Relaxed surfaces of ZnGa2S4 (Imma)

Miller indices refer to the conventional cell with roughly a = 7.0 Å, b = 7.1 Å, c = 9.9 Å. A slab's termination, or an adsorbate's site, needn't be the most stable one. Unless it was free, the lattice is the bulk crystal's, which may come from another functional.

A (013) slab (32 Ga, 64 S and 16 Zn atoms), relaxed in r2SCAN with the first 44 atoms held:
112
Lattice="12.4214 0 0 -4.0694 13.6247 0 0 0 25.9924" pbc="T T F"
Zn 0 0 10.814
Ga 6.211 0 10.814
Ga -1.017 3.406 10.814
Ga 5.193 3.406 10.814
Zn -2.035 6.812 10.814
Ga 4.176 6.812 10.814
Ga -3.052 10.218 10.814
Ga 3.159 10.218 10.814
S 3.143 4.649 11.391
S 1.109 11.461 11.391
S 10.387 1.163 11.616
S 9.323 4.724 11.616
S 8.352 7.975 11.616
S 7.289 11.537 11.616
S 4.277 1.277 11.655
S 2.242 8.09 11.655
Ga 8.261 2.468 12.316
Zn 7.244 5.874 12.316
Ga 6.227 9.28 12.316
Zn 5.209 12.686 12.316
S 7.2 0.211 13.016
S -0.175 3.658 12.977
S 6.136 3.772 13.016
S 5.165 7.023 13.016
S -2.21 10.47 12.977
S 4.101 10.585 13.016
S 0.958 0.286 13.241
S -1.077 7.098 13.241
Ga 5.119 1.529 13.818
Ga 11.33 1.529 13.818
Zn 4.102 4.935 13.818
Ga 10.312 4.935 13.818
Ga 3.084 8.341 13.818
Ga 9.295 8.341 13.818
Zn 2.067 11.747 13.818
Ga 8.278 11.747 13.818
S 9.28 2.772 14.394
S 7.245 9.584 14.394
S 3.038 2.847 14.619
S 2.067 6.098 14.619
S 1.003 9.659 14.619
S 0.032 12.91 14.619
S 8.379 6.213 14.659
S 6.344 13.025 14.659
S 8.352 0.828 6.794
S 5.185 10.7 6.801
S 1.596 0.567 6.899
S -1.845 6.845 6.939
S -1.086 10.832 7.2
S 1.396 4.305 7.335
Ga 5.524 5.612 7.617
Zn 6.681 1.687 7.931
Ga -0.623 5.242 7.925
Zn 4.138 9.132 7.937
Ga 4.893 12.613 7.886
Zn 3.468 1.193 7.958
Ga -1.981 8.84 8.016
Ga -0.014 1.688 8.125
Ga -3.014 12.039 8.091
S 4.764 3.051 8.273
S 10.652 3.252 8.53
S 3.378 6.962 8.489
S 7.32 13.251 8.549
S 1.083 13.391 8.525
S 1.926 9.832 8.623
S 8.434 9.845 8.614
Ga 0.236 11.371 9.1
Ga 1.861 4.252 9.545
Zn 1.242 7.817 9.479
S 0.07 5.767 10.092
S -1.076 8.77 10.119
S 4.096 12.368 10.095
S 1.036 2.153 10.151
S 6.147 5.536 10.16
S -2.069 12.32 10.172
S 7.277 2.188 10.271
S 5.231 8.988 10.276
Zn -1.064 10.737 14.984
Ga 0.096 7.093 15.23
Ga 1.973 0.312 15.403
S -2.895 11.773 15.968
S 0.196 1.761 16.136
S -1.064 5.123 16.058
S 3.757 8.666 16.13
S 6.021 2.096 16.244
S 4.962 5.399 16.252
Zn 8.187 2.973 16.456
S -2.488 8.599 16.518
Ga 3.876 2.887 16.72
Ga 2.878 6.433 16.735
Ga 9.518 6.398 16.655
S 2.835 12.285 16.674
Ga 0.61 12.845 16.828
Zn 0.683 3.856 16.878
Zn 7.862 9.772 16.878
Ga 1.708 9.528 16.994
Ga 6.232 13.327 16.962
Ga 6.572 6.262 17.408
S 0.786 7.459 17.426
S 3.15 0.782 17.512
S -0.192 0.664 17.818
S 9.127 1.43 17.897
S 8.314 4.927 17.911
S 2.511 4.368 18.009
S 0.076 10.927 17.979
S 6.457 11.31 17.961
Zn 7.027 0.652 18.059
Zn 4.935 9.627 18.087
S 6.737 8.154 18.43
Ga 2.161 11.621 19.003
S 2.979 9.566 19.238
S 2.046 13.548 19.98

A (011) slab (16 Ga, 32 S and 8 Zn atoms), relaxed in r2SCAN with the first 20 atoms held:
56
Lattice="7.085 0 0 0.0495 12.3 0 0 0 25.6416" pbc="T T F"
Zn 0 0 11.348
Ga 1.784 3.075 11.348
Zn 3.567 6.15 11.348
Ga 5.351 9.225 11.348
S 1.73 0.957 12.839
S 0.205 3.991 12.802
S 3.595 4.173 12.839
S 5.297 7.107 12.839
S 3.772 10.141 12.802
S 0.077 10.323 12.839
S 5.302 1.034 12.974
S 1.785 7.184 12.974
Ga 0.078 2.01 14.264
Ga 3.62 2.01 14.264
Ga 1.861 5.085 14.264
Zn 5.404 5.085 14.264
Ga 0.102 8.16 14.264
Ga 3.645 8.16 14.264
Zn 1.886 11.235 14.264
Ga 5.429 11.235 14.264
S 0.387 3.215 6.697
S 3.868 5.979 6.785
S 6.904 12.265 6.768
S 0.152 6.68 6.968
S 4.872 9.51 6.959
S 3.535 2.097 7.565
Ga 1.244 1.416 7.849
Zn 2.141 7.03 7.889
Ga 5.277 7.471 8.062
Zn 5.411 1.047 8.25
Ga 0.097 4.732 8.236
Ga 3.82 4.245 8.28
Ga 6.754 10.515 8.344
Ga 3.594 10.114 8.746
S 1.783 11.265 9.162
S 3.341 7.957 9.628
S 2.053 4.774 9.742
S 5.472 4.784 9.717
S 6.719 8.441 9.709
S 5.184 11.492 9.812
S 0.2 1.794 9.889
S 1.976 3.014 15.533
S 7.093 5.975 15.532
S 1.888 9.215 15.502
S 3.675 0.053 15.613
S 3.599 6.08 15.626
S 5.446 9.19 15.555
S 0.166 12.298 15.567
S 5.716 2.896 16.315
Ga 5.499 0.649 17.019
Zn 0.39 4.246 17.153
Ga 3.025 6.431 17.85
Zn 4.912 9.66 17.866
S 1.64 5.038 18.792
S 5.398 11.665 18.76
S 4.074 7.932 18.986
